Relaxed point defects in NbO3BeLi (P3m1)

Each is one defect in a periodic cell, named by the atoms that it adds and removes. Nearby atoms may have rearranged, and its site needn't be the most stable one. Unless it was free, the lattice is the bulk crystal's, which may come from another functional.

Li in place of one Be atom (Be15Li17Nb16O48, charge -1), loosely relaxed in r2SCAN:
96
Lattice="0 -9.8591 0 -5.6922 -4.9296 -7.4879 5.6922 -4.9296 -7.4879" pbc="T T T"
Nb -0.011 -13.139 -14.956
O -0.012 -9.854 -13.745
O -0.01 -14.777 -13.624
Be -1.393 -17.207 -11.988
Be 1.372 -17.208 -11.985
Be -0.011 -14.743 -11.998
Be -1.483 -12.295 -11.983
Be 1.461 -12.293 -11.986
Li -0.017 -9.847 -11.973
O -1.454 -15.555 -11.468
O 1.433 -15.554 -11.469
O -0.01 -13.127 -11.459
O -1.613 -10.774 -11.384
O 1.588 -10.774 -11.383
O -0.012 -7.999 -11.386
Li -2.851 -16.431 -10.094
Li -0.007 -16.416 -10.082
Li 2.831 -16.433 -10.092
Li -1.435 -13.959 -10.093
Li 1.419 -13.958 -10.093
Li -2.864 -11.498 -10.08
Li -0.012 -11.489 -10.134
Li 2.842 -11.496 -10.08
Li -1.436 -9.031 -10.131
Li 1.404 -9.034 -10.134
O -2.848 -14.782 -8.843
O -0.009 -14.782 -8.837
O 2.831 -14.783 -8.841
O -4.277 -12.312 -8.84
O -1.434 -12.325 -8.829
O 1.417 -12.327 -8.828
O 4.259 -12.312 -8.84
O -2.86 -9.85 -8.83
O -0.011 -9.856 -8.847
O 2.842 -9.851 -8.829
O -4.276 -7.394 -8.841
O -1.436 -7.387 -8.832
O 1.418 -7.388 -8.83
O 4.257 -7.395 -8.841
Nb -2.859 -13.139 -7.468
Nb -0.01 -13.137 -7.471
Nb 2.841 -13.141 -7.466
Nb 5.683 -13.143 -7.492
Nb -4.277 -10.673 -7.468
Nb -1.435 -10.674 -7.475
Nb 1.413 -10.677 -7.479
Nb 4.26 -10.673 -7.466
Nb -2.855 -8.209 -7.47
Nb -0.01 -8.21 -7.477
Nb 2.837 -8.211 -7.469
Nb -4.277 -5.744 -7.491
Nb -1.434 -5.745 -7.471
Nb 1.412 -5.747 -7.471
Nb 4.258 -5.747 -7.49
O -4.286 -12.318 -6.139
O -1.434 -12.316 -6.139
O 1.413 -12.316 -6.139
O 4.266 -12.317 -6.142
O -2.848 -9.854 -6.142
O -0.008 -9.855 -6.143
O 2.829 -9.853 -6.14
O -4.276 -7.38 -6.141
O -1.426 -7.39 -6.14
O 1.41 -7.39 -6.14
O 4.256 -7.382 -6.137
O -2.861 -4.925 -6.141
O -0.011 -4.92 -6.139
O 2.838 -4.929 -6.141
Be -1.444 -12.33 -4.513
Be 1.422 -12.33 -4.513
Be -0.012 -9.869 -4.517
Be -2.848 -9.848 -4.515
Be 2.827 -9.848 -4.514
Be -1.421 -7.399 -4.513
Be 1.397 -7.399 -4.512
Be -2.85 -4.974 -4.497
Be 2.826 -4.974 -4.498
Be -0.012 -4.938 -4.512
O -1.426 -10.687 -3.982
O 1.404 -10.687 -3.982
O -2.816 -8.241 -3.982
O -0.012 -8.227 -3.983
O 2.793 -8.241 -3.982
O -1.393 -5.755 -3.981
O 1.369 -5.756 -3.981
O -2.853 -3.279 -3.971
O -0.012 -3.285 -3.979
O 2.83 -3.279 -3.971
Li -0.01 -11.504 -2.609
Li -1.434 -9.032 -2.606
Li 1.414 -9.032 -2.607
Li -0.01 -6.55 -2.603
Li -1.441 -4.102 -2.6
Li 1.415 -4.101 -2.6
O -0.008 -9.855 -1.374
O -0.009 -4.92 -1.343

Li in place of one Nb atom (Be16Li17Nb15O48, charge -2), loosely relaxed in r2SCAN:
96
Lattice="0 -9.8591 0 -5.6922 -4.9296 -7.4879 5.6922 -4.9296 -7.4879" pbc="T T T"
Nb -0.002 -13.139 -14.963
Li -0.002 -18.073 -14.799
O 0 -9.872 -13.663
O 0 -14.78 -13.623
Be -1.421 -17.253 -12.078
Be 1.419 -17.253 -12.076
Be -0.001 -9.849 -12.077
Be -0.001 -14.781 -12.013
Be -1.428 -12.315 -12.012
Be 1.427 -12.315 -12.013
O -1.425 -15.602 -11.472
O 1.422 -15.602 -11.473
O -0.001 -13.136 -11.47
O -1.427 -10.679 -11.476
O 1.426 -10.68 -11.477
O -0.002 -8.211 -11.501
Li -2.847 -16.429 -10.09
Li 0.001 -16.434 -10.109
Li 2.848 -16.428 -10.089
Li -1.439 -13.963 -10.079
Li 1.441 -13.962 -10.08
Li -2.874 -11.516 -10.055
Li 0.001 -11.492 -10.094
Li 2.875 -11.516 -10.053
Li -1.421 -9.036 -10.109
Li 1.424 -9.037 -10.108
O -2.845 -14.79 -8.857
O 2.844 -14.789 -8.857
O -1.419 -12.327 -8.851
O -2.841 -9.853 -8.851
O -1.418 -7.398 -8.852
O 1.419 -7.4 -8.851
O 4.263 -7.399 -8.853
O 0.002 -14.792 -8.848
O -4.242 -12.306 -8.817
O 1.417 -12.328 -8.849
O 4.244 -12.307 -8.82
O 0.002 -9.863 -8.846
O 2.842 -9.853 -8.848
O -4.259 -7.399 -8.849
Nb -2.883 -13.134 -7.479
Nb -0.002 -13.144 -7.477
Nb 2.882 -13.132 -7.48
Nb -4.274 -10.701 -7.477
Nb -1.429 -10.681 -7.476
Nb 1.433 -10.687 -7.475
Nb 4.282 -10.708 -7.478
Nb -2.845 -8.215 -7.477
Nb 0.001 -8.218 -7.477
Nb 2.854 -8.213 -7.478
Nb 1.434 -5.751 -7.479
Nb -4.291 -5.724 -7.483
Nb -1.431 -5.743 -7.479
Nb 4.29 -5.726 -7.483
O -4.255 -12.312 -6.175
O 4.255 -12.312 -6.176
O -1.421 -12.328 -6.141
O 1.42 -12.33 -6.141
O -2.844 -9.854 -6.136
O 0.001 -9.862 -6.137
O 2.845 -9.852 -6.138
O -4.265 -7.39 -6.141
O -1.419 -7.396 -6.137
O 1.42 -7.399 -6.139
O 4.267 -7.389 -6.141
O -2.846 -4.931 -6.139
O 0.001 -4.934 -6.141
O 2.845 -4.929 -6.14
Be -1.424 -12.333 -4.523
Be 1.422 -12.333 -4.523
Be -2.839 -9.853 -4.514
Be -0.001 -9.865 -4.507
Be 2.838 -9.853 -4.515
Be -1.423 -7.396 -4.509
Be 1.422 -7.397 -4.51
Be -2.847 -4.933 -4.526
Be -0.001 -4.949 -4.514
Be 2.845 -4.933 -4.527
O -1.422 -10.691 -3.988
O 1.42 -10.691 -3.988
O -2.847 -8.211 -3.984
O 0 -8.22 -3.971
O 2.846 -8.211 -3.984
O -1.425 -5.755 -3.985
O 1.424 -5.755 -3.986
O -2.844 -3.291 -3.987
O -0.001 -3.298 -3.981
O 2.842 -3.29 -3.987
Li 0 -11.479 -2.566
Li -1.418 -4.122 -2.586
Li 1.418 -4.123 -2.587
Li -1.352 -8.998 -2.469
Li 1.352 -8.998 -2.471
Li 0 -6.652 -2.465
O 0.001 -4.926 -1.365
O 0.001 -9.891 -1.333

Li in place of one Nb atom (Be16Li17Nb15O48, charge -4), loosely relaxed in r2SCAN:
96
Lattice="0 -9.8591 0 -5.6922 -4.9296 -7.4879 5.6922 -4.9296 -7.4879" pbc="T T T"
Li 0.001 -18.069 -14.637
O 0.002 -14.762 -13.619
O 0 -9.85 -13.63
Be -1.418 -17.255 -12.069
Be 1.418 -17.254 -12.07
Be -0.001 -9.845 -12.075
Be 0 -14.777 -12.018
Be -1.429 -12.312 -12.019
Be 1.427 -12.311 -12.019
O -1.423 -15.595 -11.463
O 1.421 -15.595 -11.463
O -0.001 -13.132 -11.468
O -1.432 -10.678 -11.471
O 1.43 -10.679 -11.472
O -0.001 -8.213 -11.451
Li -2.861 -16.425 -10.079
Li 0.001 -16.44 -10.105
Li 2.862 -16.425 -10.078
Li -1.444 -13.954 -10.072
Li 1.446 -13.954 -10.071
Li 0.002 -11.496 -10.088
Li -1.424 -9.039 -10.103
Li 1.426 -9.039 -10.102
Li -2.877 -11.518 -10.043
Li 2.879 -11.518 -10.043
O -2.826 -14.799 -8.88
O 0.001 -14.793 -8.862
O 2.826 -14.799 -8.877
O -4.234 -12.301 -8.883
O -1.406 -12.318 -8.879
O 1.408 -12.319 -8.878
O 4.236 -12.302 -8.882
O 0.001 -9.862 -8.852
O -2.83 -9.849 -8.875
O 2.833 -9.849 -8.876
O -4.26 -7.406 -8.88
O -1.417 -7.4 -8.858
O 1.418 -7.4 -8.859
O 4.262 -7.407 -8.88
Nb -2.896 -13.148 -7.489
Nb 0 -13.143 -7.483
Nb 2.896 -13.146 -7.488
Nb -4.296 -10.716 -7.485
Nb -1.442 -10.694 -7.482
Nb 1.441 -10.694 -7.482
Nb 4.299 -10.718 -7.484
Nb -5.691 -8.197 -7.487
Nb -2.86 -8.217 -7.484
Nb -0.002 -8.225 -7.481
Nb 2.86 -8.218 -7.483
Nb 1.43 -5.752 -7.482
Nb -4.29 -5.703 -7.494
Nb -1.43 -5.749 -7.483
Nb 4.291 -5.705 -7.492
O -4.269 -12.322 -6.137
O -1.419 -12.325 -6.13
O 1.421 -12.325 -6.131
O 4.271 -12.322 -6.137
O -2.842 -9.856 -6.128
O 0 -9.867 -6.14
O 2.844 -9.856 -6.128
O -4.268 -7.387 -6.132
O -1.421 -7.399 -6.138
O 1.421 -7.4 -6.137
O 4.269 -7.389 -6.132
O -2.832 -4.937 -6.135
O 0.001 -4.934 -6.139
O 2.832 -4.937 -6.135
Be -1.424 -12.333 -4.527
Be 1.422 -12.333 -4.527
Be -2.838 -9.852 -4.519
Be -0.001 -9.866 -4.512
Be 2.836 -9.852 -4.519
Be -1.421 -7.398 -4.512
Be 1.42 -7.399 -4.512
Be -2.845 -4.934 -4.532
Be -0.001 -4.95 -4.516
Be 2.843 -4.934 -4.532
O -1.423 -10.692 -3.99
O 1.42 -10.692 -3.991
O -2.848 -8.21 -3.991
O -0.001 -8.222 -3.994
O 2.847 -8.21 -3.991
O -1.423 -5.756 -3.995
O 1.422 -5.756 -3.995
O -2.84 -3.295 -3.981
O -0.001 -3.302 -3.986
O 2.838 -3.295 -3.982
Li 0 -11.471 -2.552
Li -1.417 -4.124 -2.574
Li 1.418 -4.124 -2.575
Li -1.329 -8.982 -2.43
Li 1.329 -8.98 -2.431
Li 0.001 -6.68 -2.424
O 0.001 -9.897 -1.4
O 0.002 -4.91 -1.385

Li in place of one Nb atom (Be16Li17Nb15O48, charge +1, atomic moments summing to 0.9 μB), loosely relaxed in r2SCAN:
96
Lattice="0 -9.8591 0 -5.6922 -4.9296 -7.4879 5.6922 -4.9296 -7.4879" pbc="T T T"
Nb 0.003 -13.185 -14.961
Li 0 -18.037 -14.657
O 0.001 -9.901 -13.678
O -0.001 -14.817 -13.632
Be 1.425 -17.257 -12.051
Be 0 -9.858 -12.058
Be -1.425 -17.257 -12.05
Be -0.001 -14.795 -12.002
Be -1.426 -12.322 -12.004
Be 1.424 -12.322 -12.002
O -1.428 -15.607 -11.472
O 1.425 -15.607 -11.472
O -0.001 -13.143 -11.477
O -1.423 -10.683 -11.483
O 1.423 -10.683 -11.482
O -0.001 -8.217 -11.512
Li -2.837 -16.434 -10.115
Li 0 -16.433 -10.111
Li 2.837 -16.431 -10.115
Li -1.43 -13.967 -10.106
Li 1.433 -13.966 -10.104
Li -2.864 -11.509 -10.095
Li -0.001 -11.475 -10.113
Li 2.862 -11.506 -10.096
Li -1.415 -9.029 -10.118
Li 1.414 -9.027 -10.117
O -2.897 -14.769 -8.806
O 0.003 -14.786 -8.833
O 2.904 -14.766 -8.804
O -4.23 -12.333 -8.776
O -1.42 -12.321 -8.817
O 1.42 -12.321 -8.818
O 4.232 -12.336 -8.775
O -2.85 -9.859 -8.827
O 2.851 -9.859 -8.826
O 0.001 -9.844 -8.842
O -4.266 -7.406 -8.82
O -1.427 -7.378 -8.836
O 1.426 -7.375 -8.837
O 4.267 -7.406 -8.818
Nb 0.001 -13.154 -7.474
Nb -2.85 -13.09 -7.474
Nb 2.848 -13.078 -7.472
Nb -4.26 -10.7 -7.471
Nb -1.409 -10.66 -7.475
Nb 1.412 -10.66 -7.474
Nb 4.256 -10.706 -7.471
Nb -2.836 -8.22 -7.474
Nb -0.001 -8.194 -7.478
Nb 2.83 -8.217 -7.475
Nb -4.308 -5.79 -7.479
Nb 4.318 -5.788 -7.48
Nb -1.434 -5.736 -7.474
Nb 1.444 -5.734 -7.474
O -4.227 -12.325 -6.177
O -1.416 -12.317 -6.16
O 1.414 -12.317 -6.159
O 4.228 -12.326 -6.176
O -2.846 -9.855 -6.152
O 2.846 -9.855 -6.152
O -4.269 -7.404 -6.158
O 4.268 -7.405 -6.161
O -2.898 -4.911 -6.172
O 2.905 -4.906 -6.172
O 0 -9.839 -6.143
O -1.425 -7.379 -6.148
O 1.423 -7.377 -6.148
O 0.003 -4.927 -6.149
Be -1.423 -12.327 -4.515
Be 1.421 -12.327 -4.514
Be -2.84 -9.854 -4.512
Be -0.001 -9.856 -4.51
Be 2.837 -9.853 -4.511
Be -1.425 -7.39 -4.512
Be 1.422 -7.39 -4.512
Be -2.859 -4.928 -4.528
Be -0.001 -4.945 -4.513
Be 2.858 -4.927 -4.528
O -1.423 -10.687 -3.987
O 1.42 -10.686 -3.987
O -2.851 -8.212 -3.986
O -0.001 -8.212 -3.967
O 2.849 -8.212 -3.987
O -1.433 -5.749 -3.994
O 1.432 -5.749 -3.995
O -2.841 -3.291 -3.991
O -0.001 -3.289 -3.984
O 2.84 -3.29 -3.99
Li 0.001 -11.494 -2.614
Li -1.424 -4.132 -2.621
Li 1.425 -4.133 -2.621
Li -1.359 -9.009 -2.525
Li 1.362 -9.009 -2.524
Li 0.001 -6.662 -2.51
O 0.002 -9.924 -1.303
O -0.001 -4.964 -1.344

Li in place of one Nb atom (Be16Li17Nb15O48, charge -1, atomic moments summing to 0.9 μB), loosely relaxed in r2SCAN:
96
Lattice="0 -9.8591 0 -5.6922 -4.9296 -7.4879 5.6922 -4.9296 -7.4879" pbc="T T T"
Nb 0.003 -13.161 -14.963
Li 0.007 -18.078 -14.755
O -0.007 -9.877 -13.667
O -0.004 -14.804 -13.632
Be -1.421 -17.254 -12.066
Be 1.417 -17.253 -12.068
Be -0.002 -9.85 -12.072
Be -0.002 -14.788 -12.011
Be -1.427 -12.317 -12.01
Be 1.426 -12.316 -12.012
O -1.426 -15.602 -11.471
O 1.423 -15.602 -11.473
O -0.001 -13.14 -11.476
O -1.427 -10.681 -11.478
O 1.425 -10.68 -11.479
O 0 -8.214 -11.495
Li -2.844 -16.43 -10.096
Li 0.001 -16.436 -10.11
Li 2.847 -16.429 -10.099
Li -1.436 -13.964 -10.087
Li 1.437 -13.964 -10.091
Li -2.871 -11.513 -10.068
Li 0.001 -11.486 -10.103
Li 2.871 -11.515 -10.072
Li -1.418 -9.031 -10.113
Li 1.419 -9.032 -10.115
O -2.853 -14.785 -8.843
O 0.004 -14.791 -8.846
O 2.859 -14.781 -8.841
O -4.245 -12.302 -8.804
O -1.419 -12.323 -8.838
O 1.421 -12.324 -8.837
O 4.227 -12.302 -8.823
O -2.842 -9.853 -8.838
O 0.002 -9.856 -8.847
O 2.845 -9.857 -8.837
O -4.266 -7.4 -8.839
O -1.419 -7.394 -8.846
O 1.425 -7.394 -8.846
O 4.269 -7.402 -8.839
Nb -2.872 -13.126 -7.476
Nb -0.001 -13.15 -7.478
Nb 2.868 -13.129 -7.476
Nb -4.26 -10.706 -7.475
Nb -1.416 -10.672 -7.476
Nb 1.422 -10.676 -7.476
Nb 4.266 -10.714 -7.476
Nb -2.845 -8.205 -7.476
Nb 0 -8.216 -7.477
Nb 2.849 -8.216 -7.475
Nb -4.298 -5.741 -7.48
Nb -1.425 -5.747 -7.478
Nb 1.432 -5.748 -7.478
Nb 4.301 -5.744 -7.48
O -4.255 -12.307 -6.175
O 4.249 -12.313 -6.168
O -1.42 -12.323 -6.147
O 1.423 -12.324 -6.148
O -2.842 -9.853 -6.145
O 0.002 -9.855 -6.137
O 2.845 -9.858 -6.144
O -4.27 -7.394 -6.148
O -1.419 -7.392 -6.139
O 1.423 -7.393 -6.139
O 4.271 -7.396 -6.147
O -2.853 -4.927 -6.148
O 0.004 -4.932 -6.142
O 2.859 -4.921 -6.149
Be -1.424 -12.329 -4.521
Be 1.424 -12.329 -4.519
Be -2.839 -9.853 -4.514
Be -0.001 -9.861 -4.507
Be 2.838 -9.854 -4.511
Be -1.422 -7.395 -4.509
Be 1.422 -7.395 -4.509
Be -2.849 -4.931 -4.527
Be 0 -4.947 -4.512
Be 2.848 -4.931 -4.526
O -1.423 -10.687 -3.987
O 1.42 -10.687 -3.985
O -2.849 -8.212 -3.988
O 0 -8.218 -3.971
O 2.846 -8.212 -3.985
O -1.426 -5.753 -3.988
O 1.426 -5.754 -3.987
O -2.843 -3.29 -3.988
O 0 -3.294 -3.984
O 2.84 -3.291 -3.986
Li -0.001 -11.48 -2.58
Li -1.419 -4.122 -2.601
Li 1.419 -4.124 -2.599
Li -1.354 -8.993 -2.488
Li 1.352 -8.996 -2.485
Li -0.007 -6.659 -2.485
O -0.003 -4.946 -1.35
O -0.004 -9.893 -1.321

Li in place of one Nb atom (Be16Li17Nb15O48, charge -3, atomic moments summing to 0.9 μB), loosely relaxed in r2SCAN:
96
Lattice="0 -9.8591 0 -5.6922 -4.9296 -7.4879 5.6922 -4.9296 -7.4879" pbc="T T T"
Nb -0.003 -13.137 -14.97
Li 0 -18.07 -14.719
O 0 -9.861 -13.653
O 0 -14.774 -13.622
Be -1.418 -17.254 -12.076
Be 1.417 -17.254 -12.076
Be -0.001 -9.846 -12.082
Be -0.001 -14.779 -12.017
Be -1.429 -12.312 -12.017
Be 1.428 -12.312 -12.018
O -1.424 -15.598 -11.468
O 1.421 -15.598 -11.468
O -0.001 -13.134 -11.469
O -1.43 -10.678 -11.477
O 1.428 -10.678 -11.476
O -0.001 -8.212 -11.477
Li -2.853 -16.428 -10.084
Li 0.001 -16.439 -10.109
Li 2.855 -16.427 -10.083
Li -1.441 -13.959 -10.076
Li 1.444 -13.958 -10.075
Li 0.002 -11.493 -10.093
Li -1.423 -9.038 -10.107
Li 1.425 -9.038 -10.107
Li -2.875 -11.517 -10.05
Li 2.879 -11.517 -10.048
O -2.833 -14.796 -8.865
O 0 -14.792 -8.856
O 2.833 -14.796 -8.863
O -1.411 -12.322 -8.863
O 1.414 -12.321 -8.863
O -2.837 -9.852 -8.862
O 2.839 -9.852 -8.862
O -4.26 -7.403 -8.862
O -1.417 -7.4 -8.854
O 1.418 -7.4 -8.854
O 4.262 -7.403 -8.864
O -4.237 -12.301 -8.844
O 4.241 -12.301 -8.844
O 0.001 -9.862 -8.849
Nb -2.889 -13.142 -7.485
Nb 0.003 -13.144 -7.481
Nb 2.89 -13.141 -7.484
Nb -4.293 -10.709 -7.479
Nb -1.435 -10.688 -7.479
Nb 1.431 -10.686 -7.48
Nb 4.288 -10.706 -7.48
Nb -2.85 -8.217 -7.48
Nb 0.001 -8.224 -7.478
Nb 2.85 -8.217 -7.48
Nb -1.426 -5.752 -7.481
Nb -4.289 -5.715 -7.488
Nb 1.425 -5.749 -7.482
Nb 4.292 -5.715 -7.486
O -4.26 -12.316 -6.159
O 4.265 -12.315 -6.159
O -1.419 -12.326 -6.136
O 1.423 -12.325 -6.136
O -2.845 -9.857 -6.133
O 0 -9.864 -6.137
O 2.844 -9.857 -6.133
O -4.268 -7.39 -6.139
O -1.419 -7.398 -6.136
O 1.419 -7.398 -6.137
O 4.268 -7.39 -6.138
O -2.837 -4.934 -6.141
O 0 -4.932 -6.14
O 2.838 -4.933 -6.141
Be -1.424 -12.332 -4.525
Be 1.422 -12.333 -4.525
Be -2.839 -9.853 -4.517
Be -0.001 -9.866 -4.509
Be 2.837 -9.853 -4.517
Be -1.422 -7.398 -4.509
Be 1.421 -7.398 -4.51
Be -2.845 -4.934 -4.532
Be -0.001 -4.95 -4.514
Be 2.843 -4.933 -4.533
O -1.422 -10.69 -3.987
O 1.42 -10.69 -3.987
O -2.847 -8.211 -3.986
O 0 -8.222 -3.98
O 2.846 -8.21 -3.987
O -1.424 -5.756 -3.99
O 1.423 -5.756 -3.99
O -2.841 -3.293 -3.986
O -0.001 -3.3 -3.984
O 2.839 -3.293 -3.986
Li 0 -11.474 -2.557
Li -1.416 -4.122 -2.581
Li 1.417 -4.123 -2.582
Li -1.339 -8.988 -2.446
Li 1.34 -8.987 -2.448
Li 0.001 -6.667 -2.444
O 0.002 -9.893 -1.361
O 0.001 -4.917 -1.373

Li in place of one O atom (Be16Li17Nb16O47, charge +1), loosely relaxed in r2SCAN:
96
Lattice="0 -9.8591 0 -5.6922 -4.9296 -7.4879 5.6922 -4.9296 -7.4879" pbc="T T T"
Nb -0.001 -13.137 -14.959
O -0.001 -14.787 -13.629
Li -1.274 -9.126 -12.862
Be 1.444 -17.268 -12.027
Be -1.476 -17.112 -11.962
Be 0.019 -14.784 -12.011
Be 1.436 -12.36 -12.007
Be -1.401 -12.339 -12.029
Be 0.12 -9.933 -11.595
O -1.427 -15.593 -11.454
O 1.412 -15.634 -11.476
O 0.005 -13.152 -11.469
O -1.357 -10.647 -11.493
O -0.003 -8.297 -11.494
O 1.458 -10.704 -11.418
Li 2.855 -16.421 -10.095
Li -1.434 -13.984 -10.079
Li 1.44 -13.985 -10.082
Li -2.859 -11.547 -10.055
Li 2.861 -11.506 -10.083
Li -2.892 -16.401 -10.045
Li 0.028 -16.401 -10.047
Li 0.007 -11.643 -9.998
Li -1.49 -9 -10.029
Li 1.547 -8.975 -9.997
O 2.834 -14.786 -8.859
O -4.256 -12.321 -8.861
O 4.26 -12.318 -8.859
O 0.006 -9.863 -8.853
O 4.27 -7.41 -8.856
O -2.856 -14.791 -8.838
O -0.001 -14.789 -8.834
O -1.424 -12.335 -8.837
O 1.42 -12.333 -8.834
O -2.849 -9.859 -8.845
O 2.854 -9.86 -8.831
O -4.275 -7.386 -8.842
O -1.427 -7.388 -8.842
O 1.425 -7.389 -8.838
Nb -2.854 -13.15 -7.472
Nb -0.005 -13.149 -7.463
Nb 2.845 -13.146 -7.491
Nb -4.274 -10.681 -7.475
Nb -1.423 -10.681 -7.479
Nb 1.422 -10.682 -7.474
Nb 4.27 -10.681 -7.469
Nb -2.855 -8.209 -7.474
Nb -0.002 -8.217 -7.478
Nb 2.847 -8.214 -7.47
Nb -1.43 -5.752 -7.469
Nb 1.422 -5.754 -7.47
Nb -4.294 -5.741 -7.483
Nb 4.27 -5.749 -7.531
O -4.29 -12.345 -6.157
O 4.278 -7.365 -6.156
O -1.429 -12.324 -6.141
O 1.428 -12.327 -6.145
O 4.289 -12.346 -6.118
O -2.848 -9.861 -6.145
O -0.001 -9.859 -6.148
O 2.847 -9.86 -6.139
O -4.283 -7.369 -6.137
O -1.424 -7.395 -6.144
O 1.422 -7.394 -6.143
O -2.876 -4.932 -6.137
O 0 -4.93 -6.135
O 2.873 -4.935 -6.117
Be -1.422 -12.316 -4.521
Be 1.4 -12.309 -4.527
Be -2.841 -9.868 -4.528
Be -0.009 -9.858 -4.525
Be 2.823 -9.834 -4.524
Be -1.423 -7.4 -4.527
Be 1.41 -7.416 -4.526
Be 2.692 -4.957 -4.474
Be -2.818 -4.921 -4.518
Be -0.033 -4.922 -4.519
O -1.427 -10.684 -3.99
O 1.424 -10.678 -3.988
O -2.849 -8.227 -3.991
O -0.001 -8.216 -3.991
O 2.855 -8.202 -3.991
O 1.402 -5.757 -3.967
O -1.425 -5.746 -3.985
O -2.848 -3.29 -3.981
O 0 -3.285 -3.983
O 2.854 -3.293 -3.998
Li -0.009 -11.494 -2.606
Li -1.426 -9.038 -2.617
Li 1.406 -9.044 -2.601
Li -0.007 -6.57 -2.601
Li -1.407 -4.103 -2.587
Li 1.375 -4.088 -2.557
O -0.001 -9.861 -1.401
O -0.004 -4.929 -1.345
Nb 0.003 -8.217 -0.047

Li in place of one O atom (Be16Li17Nb16O47, charge +3), loosely relaxed in r2SCAN:
96
Lattice="0 -9.8591 0 -5.6922 -4.9296 -7.4879 5.6922 -4.9296 -7.4879" pbc="T T T"
Nb 0.001 -13.144 -14.941
O 0.003 -14.799 -13.618
O 0.001 -9.828 -13.539
Li 0.009 -18.081 -12.508
Be -2.003 -16.923 -12.143
Be 2.008 -16.919 -12.141
Be -0.002 -10.544 -12.143
Be 0.001 -14.776 -12.016
Be -1.482 -12.431 -11.989
Be 1.481 -12.43 -11.99
O -1.464 -15.608 -11.458
O 1.463 -15.608 -11.456
O 0 -13.178 -11.463
O -1.413 -10.737 -11.459
O 1.411 -10.735 -11.459
Li -2.877 -11.537 -10.064
Li 2.881 -11.536 -10.063
Li -2.886 -16.412 -9.987
Li 2.892 -16.411 -9.986
Li 0.002 -16.27 -9.966
Li -1.445 -13.964 -10.037
Li 1.449 -13.964 -10.037
Li 0.002 -11.556 -9.984
Li -1.571 -9.13 -9.973
Li 1.576 -9.127 -9.972
O 0.003 -9.852 -8.855
O -1.414 -7.403 -8.853
O 1.42 -7.402 -8.852
O -2.852 -14.786 -8.819
O 0.003 -14.77 -8.817
O 2.856 -14.785 -8.818
O -4.265 -12.325 -8.832
O -1.427 -12.331 -8.815
O 1.43 -12.33 -8.815
O 4.271 -12.325 -8.832
O -2.864 -9.873 -8.818
O 2.868 -9.872 -8.818
O -4.273 -7.395 -8.812
O 4.278 -7.397 -8.812
Nb -2.845 -13.149 -7.458
Nb 0.002 -13.139 -7.451
Nb 2.848 -13.144 -7.458
Nb -4.268 -10.682 -7.457
Nb -1.418 -10.68 -7.464
Nb 1.424 -10.68 -7.463
Nb 4.274 -10.681 -7.458
Nb -2.842 -8.217 -7.461
Nb 0.004 -8.217 -7.473
Nb 2.847 -8.214 -7.462
Nb -1.422 -5.752 -7.464
Nb 1.428 -5.755 -7.463
Nb 4.269 -5.754 -7.456
Nb -4.266 -5.748 -7.456
O -4.295 -12.341 -6.055
O -1.428 -12.318 -6.119
O 1.429 -12.318 -6.119
O 4.301 -12.343 -6.054
O -2.841 -9.866 -6.122
O 0.001 -9.853 -6.143
O 2.845 -9.865 -6.124
O -4.27 -7.397 -6.12
O -1.419 -7.395 -6.142
O 1.423 -7.395 -6.141
O 4.274 -7.399 -6.119
O -2.848 -4.93 -6.132
O 0.002 -4.93 -6.136
O 2.851 -4.929 -6.132
Be -1.317 -12.311 -4.498
Be 1.319 -12.31 -4.498
Be -2.754 -9.774 -4.503
Be 0.001 -9.834 -4.521
Be 2.755 -9.776 -4.504
Be -1.394 -7.379 -4.519
Be 1.394 -7.379 -4.518
Be -2.804 -4.954 -4.532
Be 2.804 -4.954 -4.532
Be 0 -4.942 -4.518
O -1.413 -10.676 -3.978
O 1.412 -10.676 -3.978
O -2.82 -8.219 -3.965
O 0 -8.204 -3.978
O 2.82 -8.22 -3.965
O -1.425 -5.742 -3.977
O 1.425 -5.742 -3.977
O -2.819 -3.259 -3.969
O 0 -3.282 -3.961
O 2.818 -3.259 -3.971
Li -1.398 -9.021 -2.577
Li 1.401 -9.021 -2.578
Li 0.003 -6.562 -2.59
Li -1.381 -4.11 -2.572
Li 1.386 -4.109 -2.573
Li 0.002 -11.472 -2.548
O 0.002 -9.865 -1.343
O 0.003 -4.935 -1.328
Nb 0.006 -8.216 -0.02
